Relaxed structures from a DFT study of the etch step *Al + *OH + HF(g) → *Al-F + H2O(g) (HF turning OH into H2O; once the site has reacted with 1 HF) on bare α-Al2O3(0001)

They can include metastable forms and reference structures, such as a clean host or a free molecule. Learned potentials proposed many of the starting structures, and made any amorphous part.

A slab (Al56FHO84), relaxed in r2SCAN+rVV10 with the first 35 atoms held:
142
Lattice="12.5758 0 0 -6.2879 10.891 0 0 0 25" pbc="T T F"
Al 0.001 0 6
Al 8.085 1.556 6
Al 3.594 3.112 6
Al -0.897 4.668 6
Al 7.187 6.224 6
Al 2.696 7.78 6
Al -1.796 9.335 6
O 11.002 0.59 6.137
O 1.299 1.069 6.137
O 3.871 1.453 6.137
O 6.511 2.146 6.137
O 9.383 2.625 6.137
O -0.621 3.009 6.137
O 2.019 3.702 6.137
O 4.892 4.181 6.137
O 7.464 4.565 6.137
O -2.472 5.258 6.137
O 0.401 5.737 6.137
O 2.972 6.121 6.137
O 5.612 6.814 6.137
O -4.091 7.293 6.137
O -1.519 7.677 6.137
O 1.121 8.369 6.137
O 3.994 8.848 6.137
O 6.565 9.233 6.137
O -3.37 9.925 6.137
O -0.498 10.404 6.137
O 2.074 10.789 6.137
Al 5.391 1.038 7.002
Al 0.899 2.594 7.002
Al 8.984 4.149 7.002
Al 4.492 5.705 7.002
Al 0.001 7.261 7.002
Al -4.491 8.817 7.002
Al 3.594 10.373 7.002
Al 2.691 0.52 7.28
Al 10.783 2.075 7.286
Al 6.292 3.633 7.284
Al 1.795 5.188 7.285
Al -2.695 6.739 7.283
Al 5.39 8.299 7.283
Al 0.903 9.852 7.284
O 4.281 0.06 8.287
O 6.791 0.566 8.287
O 9.599 0.933 8.277
O -0.209 1.618 8.278
O 2.31 2.117 8.282
O 5.098 2.487 8.284
O 7.859 3.164 8.293
O 10.376 3.675 8.274
O 0.618 4.048 8.283
O 3.375 4.736 8.278
O 5.891 5.227 8.279
O 8.69 5.598 8.279
O -1.112 6.29 8.281
O 1.402 6.792 8.281
O 4.204 7.158 8.282
O 6.971 7.837 8.28
O -3.091 8.333 8.275
O -0.287 8.725 8.29
O 2.482 9.399 8.28
O 4.999 9.895 8.279
O -4.776 10.264 8.274
Al 0.006 0 9.173
Al 8.103 1.547 9.185
Al 3.586 3.13 9.163
Al -0.901 4.667 9.174
Al 7.183 6.217 9.178
Al 2.697 7.784 9.18
Al -1.805 9.32 9.177
Al 5.389 1.04 9.535
Al 0.89 2.602 9.617
Al 8.982 4.15 9.591
Al 4.49 5.718 9.59
Al 0.008 7.261 9.592
Al -4.502 8.8 9.576
Al 3.608 10.374 9.589
O -0.636 3.234 10.441
O -3.193 9.795 10.45
O 8.385 0.109 10.469
O 11.192 0.485 10.468
O 1.137 0.966 10.453
O 3.885 1.647 10.502
O 6.632 2.01 10.53
O 9.188 2.528 10.48
O 2.215 3.568 10.493
O 4.707 4.092 10.465
O 7.466 4.771 10.48
O -2.304 5.153 10.475
O 0.221 5.645 10.473
O 2.979 6.328 10.483
O 5.79 6.707 10.478
O 8.302 7.195 10.477
O -1.504 7.901 10.478
O 1.3 8.266 10.482
O 3.817 8.754 10.476
O 6.587 9.444 10.478
O -0.683 10.362 10.526
Al 2.678 0.468 11.373
Al 10.817 2.087 11.479
Al 6.285 3.65 11.498
Al 1.779 5.171 11.502
Al -2.691 6.74 11.476
Al 5.398 8.314 11.475
Al 0.933 9.852 11.499
Al 3.594 3.16 11.733
Al 0.011 0.047 11.765
Al 8.121 1.557 11.78
Al -0.881 4.658 11.751
Al 7.188 6.231 11.759
Al 2.704 7.773 11.759
Al -1.796 9.336 11.781
Al 5.428 1.04 12.361
O 4.067 0.02 12.578
O 6.995 0.44 12.613
O 9.637 1.141 12.627
O -0.358 1.575 12.578
O 5.084 2.693 12.602
O 7.692 3.089 12.621
O -2.014 3.568 12.625
O 0.627 4.221 12.59
O 3.199 4.647 12.635
O 6.062 5.127 12.63
O 8.706 5.812 12.625
O -1.293 6.195 12.613
O 1.577 6.674 12.631
O 4.225 7.373 12.628
O 6.79 7.756 12.625
O -2.924 8.238 12.626
O -0.272 8.918 12.627
O 2.324 9.302 12.629
O 5.191 9.801 12.623
O -4.745 10.495 12.606
O 2.421 2.037 12.707
Al 8.99 4.157 12.794
Al 4.492 5.719 12.811
Al 0.003 7.259 12.8
Al -4.498 8.831 12.784
Al 3.616 10.376 12.81
Al 0.761 2.663 13.315
H 2.86 1.619 13.464
F 0.97 2.558 14.957

A slab (Al56F2H2O84), relaxed in r2SCAN+rVV10 with the first 35 atoms held:
144
Lattice="12.5758 0 0 -6.2879 10.891 0 0 0 25" pbc="T T F"
Al 0.001 0 6
Al 8.085 1.556 6
Al 3.594 3.112 6
Al -0.897 4.668 6
Al 7.187 6.224 6
Al 2.696 7.78 6
Al -1.796 9.335 6
O 11.002 0.59 6.137
O 1.299 1.069 6.137
O 3.871 1.453 6.137
O 6.511 2.146 6.137
O 9.383 2.625 6.137
O -0.621 3.009 6.137
O 2.019 3.702 6.137
O 4.892 4.181 6.137
O 7.464 4.565 6.137
O -2.472 5.258 6.137
O 0.401 5.737 6.137
O 2.972 6.121 6.137
O 5.612 6.814 6.137
O -4.091 7.293 6.137
O -1.519 7.677 6.137
O 1.121 8.369 6.137
O 3.994 8.848 6.137
O 6.565 9.233 6.137
O -3.37 9.925 6.137
O -0.498 10.404 6.137
O 2.074 10.789 6.137
Al 5.391 1.038 7.002
Al 0.899 2.594 7.002
Al 8.984 4.149 7.002
Al 4.492 5.705 7.002
Al 0.001 7.261 7.002
Al -4.491 8.817 7.002
Al 3.594 10.373 7.002
Al 2.694 0.52 7.281
Al 10.782 2.075 7.285
Al 6.29 3.631 7.284
Al 1.795 5.187 7.284
Al -2.694 6.741 7.283
Al 5.39 8.299 7.283
Al 0.901 9.854 7.284
O 4.278 0.063 8.285
O 6.791 0.563 8.284
O 9.595 0.934 8.281
O -0.213 1.618 8.279
O 2.301 2.117 8.277
O 5.1 2.488 8.284
O 7.866 3.173 8.283
O 10.379 3.676 8.275
O 0.616 4.048 8.283
O 3.377 4.733 8.281
O 5.891 5.228 8.282
O 8.692 5.601 8.28
O -1.112 6.287 8.281
O 1.404 6.787 8.282
O 4.204 7.157 8.283
O 6.971 7.839 8.281
O -3.088 8.337 8.278
O -0.284 8.714 8.281
O 2.482 9.399 8.282
O 4.997 9.895 8.28
O -4.777 10.265 8.277
Al 0.003 0.001 9.172
Al 8.089 1.557 9.177
Al 3.585 3.116 9.156
Al -0.9 4.666 9.173
Al 7.185 6.22 9.178
Al 2.697 7.781 9.179
Al -1.791 9.327 9.169
Al 5.393 1.039 9.581
Al 0.888 2.603 9.612
Al 8.985 4.152 9.585
Al 4.491 5.712 9.587
Al 0.005 7.257 9.587
Al -4.497 8.804 9.575
Al 3.6 10.376 9.586
O -0.633 3.233 10.447
O 8.376 0.108 10.476
O 11.186 0.483 10.472
O 1.13 0.969 10.456
O 3.861 1.663 10.481
O 6.676 2.032 10.487
O 9.198 2.534 10.48
O 2.208 3.575 10.491
O 4.711 4.085 10.471
O 7.472 4.772 10.479
O -2.303 5.152 10.477
O 0.22 5.644 10.476
O 2.983 6.324 10.486
O 5.788 6.705 10.48
O 8.301 7.198 10.478
O -1.504 7.89 10.478
O 1.297 8.259 10.481
O 3.814 8.757 10.479
O 6.587 9.444 10.479
O -3.191 9.802 10.455
O -0.682 10.317 10.484
Al 2.686 0.48 11.368
Al 10.806 2.087 11.474
Al 6.291 3.634 11.477
Al 1.782 5.171 11.496
Al -2.692 6.743 11.476
Al 5.397 8.311 11.476
Al 0.911 9.855 11.476
Al 3.597 3.146 11.716
Al 0.011 0.04 11.76
Al 8.102 1.56 11.757
Al -0.886 4.662 11.75
Al 7.186 6.229 11.76
Al 2.699 7.776 11.76
Al -1.79 9.343 11.757
O 4.075 0.014 12.59
O 6.985 0.448 12.627
O 9.621 1.145 12.619
O -0.369 1.565 12.588
O 5.082 2.688 12.619
O 7.683 3.083 12.625
O -2.014 3.567 12.629
O 0.623 4.229 12.599
O 3.198 4.633 12.631
O 6.061 5.116 12.621
O 8.706 5.812 12.625
O -1.294 6.196 12.615
O 1.575 6.673 12.629
O 4.221 7.371 12.628
O 6.792 7.756 12.625
O -2.918 8.244 12.617
O -0.276 8.929 12.628
O 2.309 9.308 12.621
O 5.187 9.801 12.622
O -4.742 10.5 12.604
O 2.422 2.032 12.695
Al 5.415 1.038 12.758
Al 8.985 4.153 12.771
Al 4.49 5.713 12.786
Al 0.001 7.266 12.776
Al -4.493 8.833 12.771
Al 3.607 10.378 12.777
Al 0.768 2.657 13.258
H 2.856 1.651 13.488
F 1 2.544 14.94
F 3.202 1.515 15.226
H 2.34 1.929 15.328

A slab (Al56F2H2O84), relaxed in r2SCAN+rVV10 with the first 35 atoms held:
144
Lattice="12.5758 0 0 -6.2879 10.891 0 0 0 25" pbc="T T F"
Al 0.001 0 6
Al 8.085 1.556 6
Al 3.594 3.112 6
Al -0.897 4.668 6
Al 7.187 6.224 6
Al 2.696 7.78 6
Al -1.796 9.335 6
O 11.002 0.59 6.137
O 1.299 1.069 6.137
O 3.871 1.453 6.137
O 6.511 2.146 6.137
O 9.383 2.625 6.137
O -0.621 3.009 6.137
O 2.019 3.702 6.137
O 4.892 4.181 6.137
O 7.464 4.565 6.137
O -2.472 5.258 6.137
O 0.401 5.737 6.137
O 2.972 6.121 6.137
O 5.612 6.814 6.137
O -4.091 7.293 6.137
O -1.519 7.677 6.137
O 1.121 8.369 6.137
O 3.994 8.848 6.137
O 6.565 9.233 6.137
O -3.37 9.925 6.137
O -0.498 10.404 6.137
O 2.074 10.789 6.137
Al 5.391 1.038 7.002
Al 0.899 2.594 7.002
Al 8.984 4.149 7.002
Al 4.492 5.705 7.002
Al 0.001 7.261 7.002
Al -4.491 8.817 7.002
Al 3.594 10.373 7.002
Al 2.688 0.52 7.28
Al 10.784 2.075 7.287
Al 6.293 3.635 7.282
Al 1.794 5.189 7.285
Al -2.695 6.739 7.284
Al 5.39 8.299 7.285
Al 0.903 9.85 7.284
O 4.281 0.059 8.287
O 6.792 0.57 8.287
O 9.602 0.933 8.276
O -0.205 1.617 8.279
O 2.316 2.114 8.286
O 5.094 2.487 8.282
O 7.855 3.159 8.298
O 10.375 3.674 8.274
O 0.619 4.047 8.282
O 3.375 4.738 8.277
O 5.89 5.226 8.28
O 8.688 5.595 8.279
O -1.113 6.292 8.28
O 1.401 6.794 8.28
O 4.204 7.158 8.282
O 6.97 7.837 8.281
O -3.093 8.332 8.274
O -0.291 8.731 8.296
O 2.482 9.4 8.278
O 4.999 9.895 8.279
O -4.775 10.265 8.274
Al 8.114 1.54 9.188
Al 3.584 3.138 9.161
Al -0.9 4.668 9.174
Al 7.183 6.218 9.178
Al 2.696 7.786 9.18
Al -1.818 9.315 9.183
Al -6.28 10.89 9.178
Al 5.386 1.04 9.5
Al 0.889 2.596 9.621
Al 8.982 4.149 9.594
Al 4.489 5.72 9.594
Al 0.008 7.265 9.597
Al -4.505 8.801 9.584
Al 3.612 10.372 9.594
O -0.638 3.233 10.437
O -3.195 9.793 10.45
O 8.386 0.111 10.466
O 11.194 0.486 10.467
O 1.147 0.965 10.464
O 3.906 1.637 10.528
O 6.598 2 10.55
O 9.178 2.524 10.481
O 2.219 3.564 10.487
O 4.706 4.087 10.464
O 7.462 4.77 10.478
O -2.303 5.154 10.473
O 0.221 5.646 10.47
O 2.977 6.328 10.482
O 5.79 6.706 10.48
O 8.301 7.19 10.476
O -1.505 7.908 10.479
O 1.302 8.271 10.482
O 3.818 8.752 10.476
O 6.583 9.444 10.478
O -0.681 10.393 10.543
Al 2.677 0.458 11.419
Al 10.819 2.085 11.482
Al 6.29 3.661 11.494
Al 1.778 5.174 11.503
Al -2.693 6.737 11.478
Al 5.398 8.316 11.478
Al 0.941 9.85 11.515
Al 3.58 3.16 11.728
Al 0.012 0.046 11.769
Al 8.121 1.551 11.798
Al -0.879 4.656 11.751
Al 7.186 6.232 11.762
Al 2.704 7.774 11.76
Al -1.802 9.328 11.798
Al 5.425 1.012 12.155
O 4.075 0.012 12.564
O 6.98 0.442 12.597
O 9.639 1.138 12.633
O -0.354 1.578 12.573
O 5.092 2.671 12.593
O 7.69 3.094 12.62
O -2.016 3.567 12.622
O 0.631 4.219 12.582
O 3.206 4.648 12.631
O 6.055 5.125 12.634
O 8.703 5.807 12.626
O -1.293 6.192 12.612
O 1.579 6.674 12.632
O 4.224 7.376 12.63
O 6.79 7.754 12.629
O -2.931 8.227 12.632
O -0.268 8.906 12.622
O 2.33 9.301 12.635
O 5.189 9.801 12.624
O -4.754 10.484 12.619
O 2.432 2.046 12.737
Al 8.991 4.155 12.815
Al 4.489 5.726 12.837
Al 0.005 7.251 12.823
Al -4.499 8.826 12.823
Al 3.618 10.376 12.838
Al 0.761 2.664 13.326
H 2.907 1.771 13.55
H 4.718 2.64 14.087
F 4.203 2.452 14.884
F 0.876 2.583 14.973

A slab (Al56F2H2O84), relaxed in r2SCAN+rVV10 with the first 35 atoms held:
144
Lattice="12.5758 0 0 -6.2879 10.891 0 0 0 25" pbc="T T F"
Al 0.001 0 6
Al 8.085 1.556 6
Al 3.594 3.112 6
Al -0.897 4.668 6
Al 7.187 6.224 6
Al 2.696 7.78 6
Al -1.796 9.335 6
O 11.002 0.59 6.137
O 1.299 1.069 6.137
O 3.871 1.453 6.137
O 6.511 2.146 6.137
O 9.383 2.625 6.137
O -0.621 3.009 6.137
O 2.019 3.702 6.137
O 4.892 4.181 6.137
O 7.464 4.565 6.137
O -2.472 5.258 6.137
O 0.401 5.737 6.137
O 2.972 6.121 6.137
O 5.612 6.814 6.137
O -4.091 7.293 6.137
O -1.519 7.677 6.137
O 1.121 8.369 6.137
O 3.994 8.848 6.137
O 6.565 9.233 6.137
O -3.37 9.925 6.137
O -0.498 10.404 6.137
O 2.074 10.789 6.137
Al 5.391 1.038 7.002
Al 0.899 2.594 7.002
Al 8.984 4.149 7.002
Al 4.492 5.705 7.002
Al 0.001 7.261 7.002
Al -4.491 8.817 7.002
Al 3.594 10.373 7.002
Al 2.691 0.519 7.28
Al 10.782 2.074 7.285
Al 6.293 3.635 7.285
Al 1.796 5.189 7.283
Al -2.696 6.74 7.282
Al 5.39 8.297 7.285
Al 0.903 9.852 7.283
O 4.28 0.064 8.289
O 6.791 0.566 8.289
O 9.6 0.932 8.277
O -0.208 1.619 8.279
O 2.309 2.121 8.288
O 5.101 2.488 8.287
O 7.86 3.161 8.294
O 10.376 3.671 8.274
O 0.618 4.047 8.288
O 3.374 4.734 8.277
O 5.89 5.221 8.281
O 8.691 5.596 8.278
O -1.116 6.291 8.277
O 1.397 6.792 8.276
O 4.203 7.156 8.28
O 6.977 7.84 8.272
O -3.088 8.336 8.273
O -0.289 8.726 8.289
O 2.48 9.399 8.278
O 4.999 9.893 8.277
O -4.774 10.267 8.275
Al 8.105 1.543 9.186
Al 3.594 3.135 9.151
Al -0.911 4.667 9.168
Al 7.184 6.219 9.176
Al 2.695 7.783 9.177
Al -1.807 9.324 9.176
Al -6.283 10.887 9.171
Al 5.394 1.04 9.544
Al 0.889 2.598 9.613
Al 8.976 4.148 9.595
Al 4.504 5.724 9.618
Al 0 7.275 9.582
Al -4.502 8.795 9.577
Al 3.609 10.365 9.591
O -0.629 3.233 10.449
O 5.818 6.719 10.444
O -3.19 9.795 10.447
O 8.384 0.105 10.468
O 11.194 0.481 10.462
O 1.14 0.971 10.457
O 3.874 1.654 10.497
O 6.627 2.01 10.546
O 9.19 2.524 10.482
O 2.222 3.587 10.508
O 4.684 4.092 10.485
O 7.466 4.765 10.476
O -2.299 5.147 10.474
O 0.208 5.646 10.451
O 2.963 6.314 10.461
O 8.313 7.194 10.474
O -1.504 7.901 10.478
O 1.298 8.255 10.482
O 3.816 8.742 10.466
O 6.59 9.444 10.477
O -0.681 10.355 10.523
Al 2.681 0.46 11.363
Al 1.752 5.207 11.385
Al 10.81 2.075 11.473
Al 6.279 3.675 11.525
Al -2.692 6.738 11.476
Al 5.396 8.283 11.476
Al 0.943 9.839 11.496
Al 3.618 3.146 11.71
Al 0.009 0.026 11.757
Al 8.119 1.556 11.782
Al -0.877 4.652 11.752
Al 7.176 6.224 11.755
Al 2.74 7.742 11.768
Al -1.789 9.336 11.78
Al 5.444 1.04 12.398
O 4.071 0.027 12.573
O 7.007 0.428 12.621
O 9.638 1.127 12.623
O -0.367 1.556 12.574
O 5.077 2.693 12.618
O 7.697 3.087 12.63
O -2.003 3.563 12.633
O 0.678 4.223 12.569
O 6.042 5.141 12.602
O 8.711 5.808 12.617
O -1.276 6.19 12.608
O 1.583 6.642 12.61
O 4.253 7.323 12.581
O 6.8 7.752 12.629
O -2.918 8.24 12.626
O -0.266 8.915 12.629
O 2.332 9.278 12.625
O 5.19 9.789 12.617
O -4.739 10.498 12.605
O 2.428 2.072 12.719
O 3.253 4.687 12.726
Al 8.995 4.155 12.812
Al 0.018 7.258 12.801
Al -4.493 8.829 12.797
Al 3.616 10.36 12.824
Al 0.736 2.648 13.292
Al 4.636 5.818 13.33
H 2.863 1.631 13.466
H 2.682 4.566 13.501
F 0.982 2.636 14.931
F 4.423 5.69 14.966

A slab (Al56F2O83), relaxed in r2SCAN+rVV10 with the first 35 atoms held:
141
Lattice="12.5758 0 0 -6.2879 10.891 0 0 0 25" pbc="T T F"
Al 0.001 0 6
Al 8.085 1.556 6
Al 3.594 3.112 6
Al -0.897 4.668 6
Al 7.187 6.224 6
Al 2.696 7.78 6
Al -1.796 9.335 6
O 11.002 0.59 6.137
O 1.299 1.069 6.137
O 3.871 1.453 6.137
O 6.511 2.146 6.137
O 9.383 2.625 6.137
O -0.621 3.009 6.137
O 2.019 3.702 6.137
O 4.892 4.181 6.137
O 7.464 4.565 6.137
O -2.472 5.258 6.137
O 0.401 5.737 6.137
O 2.972 6.121 6.137
O 5.612 6.814 6.137
O -4.091 7.293 6.137
O -1.519 7.677 6.137
O 1.121 8.369 6.137
O 3.994 8.848 6.137
O 6.565 9.233 6.137
O -3.37 9.925 6.137
O -0.498 10.404 6.137
O 2.074 10.788 6.137
Al 5.39 1.038 7.002
Al 0.899 2.594 7.002
Al 8.984 4.149 7.002
Al 4.492 5.705 7.002
Al 0.001 7.261 7.002
Al -4.49 8.817 7.002
Al 3.594 10.373 7.002
Al 2.693 0.519 7.28
Al 10.782 2.075 7.286
Al 6.291 3.632 7.284
Al 1.794 5.188 7.283
Al -2.694 6.74 7.282
Al 5.39 8.299 7.283
Al 0.901 9.854 7.284
O 4.277 0.064 8.289
O 6.791 0.564 8.285
O 9.595 0.935 8.283
O -0.212 1.618 8.28
O 2.304 2.117 8.275
O 5.097 2.487 8.287
O 7.865 3.172 8.284
O 10.379 3.675 8.275
O 0.616 4.048 8.282
O 3.378 4.737 8.277
O 5.891 5.228 8.282
O 8.693 5.6 8.28
O -1.111 6.287 8.281
O 1.405 6.788 8.283
O 4.205 7.159 8.284
O 6.971 7.837 8.281
O -3.088 8.334 8.275
O -0.283 8.714 8.281
O 2.482 9.4 8.283
O 4.997 9.896 8.281
O -4.776 10.263 8.275
Al 3.582 3.124 9.147
Al 0.005 0 9.172
Al 8.089 1.558 9.18
Al -0.901 4.666 9.175
Al 7.187 6.217 9.179
Al 2.697 7.784 9.18
Al -1.791 9.323 9.167
Al 5.392 1.038 9.58
Al 0.889 2.605 9.614
Al 8.986 4.151 9.588
Al 4.492 5.718 9.588
Al 0.007 7.256 9.589
Al -4.501 8.797 9.572
Al 3.602 10.379 9.589
O -0.633 3.234 10.445
O -3.189 9.789 10.444
O 8.375 0.11 10.479
O 11.19 0.486 10.474
O 1.14 0.97 10.453
O 3.852 1.662 10.497
O 6.669 2.033 10.491
O 9.196 2.534 10.483
O 2.215 3.585 10.475
O 4.713 4.086 10.465
O 7.471 4.772 10.481
O -2.302 5.151 10.479
O 0.221 5.643 10.477
O 2.985 6.326 10.488
O 5.79 6.707 10.48
O 8.302 7.194 10.476
O -1.503 7.888 10.479
O 1.298 8.261 10.482
O 3.815 8.759 10.481
O 6.589 9.446 10.478
O -0.684 10.317 10.485
Al 2.692 0.448 11.347
Al 10.813 2.09 11.481
Al 6.292 3.638 11.479
Al 1.779 5.169 11.496
Al -2.691 6.74 11.477
Al 5.399 8.315 11.478
Al 0.911 9.857 11.48
Al 3.602 3.159 11.697
Al 0.014 0.051 11.762
Al 8.101 1.56 11.763
Al -0.878 4.656 11.756
Al 7.186 6.233 11.763
Al 2.7 7.779 11.761
Al -1.787 9.336 11.758
O 4.06 0.011 12.576
O 6.969 0.453 12.626
O 9.623 1.145 12.622
O -0.348 1.577 12.584
F 2.384 2.086 12.635
O 5.066 2.696 12.619
O 7.68 3.084 12.628
O -2.014 3.566 12.63
O 0.633 4.213 12.595
O 3.195 4.624 12.629
O 6.056 5.121 12.621
O 8.705 5.811 12.626
O -1.292 6.193 12.617
O 1.577 6.674 12.63
O 4.222 7.371 12.63
O 6.797 7.765 12.625
O -2.923 8.245 12.616
O -0.275 8.926 12.632
O 2.31 9.312 12.624
O 5.192 9.806 12.623
O -4.733 10.518 12.594
Al 5.393 1.043 12.73
Al 8.986 4.152 12.775
Al 4.483 5.711 12.795
Al 0.002 7.263 12.787
Al -4.493 8.848 12.777
Al 3.611 10.379 12.788
Al 0.764 2.661 13.329
F 1.005 2.553 14.958

A slab (Al56F2O83), relaxed in r2SCAN+rVV10 with the first 35 atoms held:
141
Lattice="12.5758 0 0 -6.2879 10.891 0 0 0 25" pbc="T T F"
Al 0 0 6
Al 8.09 1.56 6
Al 3.59 3.11 6
Al -0.9 4.67 6
Al 7.19 6.22 6
Al 2.7 7.78 6
Al -1.8 9.34 6
O 11 0.59 6.14
O 1.3 1.07 6.14
O 3.87 1.45 6.14
O 6.51 2.15 6.14
O 9.38 2.62 6.14
O -0.62 3.01 6.14
O 2.02 3.7 6.14
O 4.89 4.18 6.14
O 7.46 4.57 6.14
O -2.47 5.26 6.14
O 0.4 5.74 6.14
O 2.97 6.12 6.14
O 5.61 6.81 6.14
O -4.09 7.29 6.14
O -1.52 7.68 6.14
O 1.12 8.37 6.14
O 3.99 8.85 6.14
O 6.57 9.23 6.14
O -3.37 9.93 6.14
O -0.5 10.4 6.14
O 2.07 10.79 6.14
Al 5.39 1.04 7
Al 0.9 2.59 7
Al 8.98 4.15 7
Al 4.49 5.71 7
Al 0 7.26 7
Al -4.49 8.82 7
Al 3.59 10.37 7
Al 2.694 0.52 7.287
Al 10.782 2.075 7.291
Al 6.287 3.633 7.288
Al 1.793 5.188 7.288
Al -2.694 6.742 7.287
Al 5.391 8.299 7.287
Al 0.899 9.853 7.288
O 4.276 0.064 8.291
O 6.789 0.564 8.286
O 9.594 0.934 8.284
O -0.212 1.618 8.28
O 2.303 2.117 8.277
O 5.096 2.488 8.289
O 7.863 3.174 8.284
O 10.377 3.675 8.274
O 0.615 4.047 8.283
O 3.377 4.739 8.279
O 5.89 5.229 8.284
O 8.692 5.6 8.281
O -1.113 6.287 8.282
O 1.403 6.787 8.285
O 4.203 7.161 8.284
O 6.971 7.837 8.282
O -3.089 8.335 8.276
O -0.284 8.714 8.284
O 2.48 9.4 8.285
O 4.997 9.895 8.281
O -4.777 10.264 8.277
Al 3.581 3.125 9.149
Al 0.004 0 9.173
Al 8.088 1.558 9.181
Al -0.902 4.666 9.176
Al 7.186 6.217 9.181
Al 2.695 7.784 9.182
Al -1.791 9.323 9.169
Al 5.391 1.038 9.581
Al 0.888 2.605 9.615
Al 8.985 4.151 9.588
Al 4.491 5.718 9.588
Al 0.006 7.256 9.59
Al -4.502 8.797 9.572
Al 3.6 10.38 9.589
O -0.634 3.234 10.445
O -3.191 9.789 10.446
O 8.373 0.11 10.479
O 11.189 0.486 10.474
O 1.139 0.97 10.454
O 3.851 1.663 10.499
O 6.668 2.034 10.491
O 9.195 2.534 10.483
O 2.214 3.585 10.476
O 4.712 4.087 10.467
O 7.47 4.772 10.482
O -2.304 5.151 10.479
O 0.22 5.643 10.478
O 2.984 6.327 10.489
O 5.788 6.708 10.481
O 8.301 7.194 10.477
O -1.504 7.888 10.48
O 1.297 8.261 10.484
O 3.814 8.76 10.482
O 6.588 9.446 10.479
O -0.685 10.317 10.487
Al 2.691 0.449 11.348
Al 10.812 2.09 11.481
Al 6.291 3.638 11.48
Al 1.778 5.169 11.497
Al -2.692 6.74 11.478
Al 5.398 8.316 11.478
Al 0.91 9.857 11.482
Al 3.601 3.16 11.699
Al 0.012 0.051 11.763
Al 8.1 1.56 11.763
Al -0.88 4.656 11.757
Al 7.185 6.234 11.764
Al 2.699 7.779 11.762
Al -1.788 9.336 11.759
O 4.059 0.011 12.578
O 6.968 0.453 12.627
O 9.621 1.145 12.623
O -0.35 1.577 12.584
F 2.383 2.086 12.636
O 5.065 2.696 12.62
O 7.679 3.084 12.628
O -2.015 3.567 12.631
O 0.632 4.213 12.596
O 3.194 4.625 12.631
O 6.055 5.121 12.622
O 8.703 5.811 12.627
O -1.293 6.193 12.618
O 1.576 6.674 12.631
O 4.221 7.371 12.631
O 6.796 7.766 12.626
O -2.924 8.245 12.617
O -0.276 8.926 12.633
O 2.309 9.312 12.625
O 5.191 9.806 12.624
O -4.735 10.519 12.595
Al 5.392 1.043 12.732
Al 8.985 4.152 12.776
Al 4.482 5.711 12.796
Al 0.001 7.263 12.788
Al -4.494 8.849 12.778
Al 3.61 10.379 12.789
Al 0.762 2.661 13.33
F 1.002 2.551 14.959
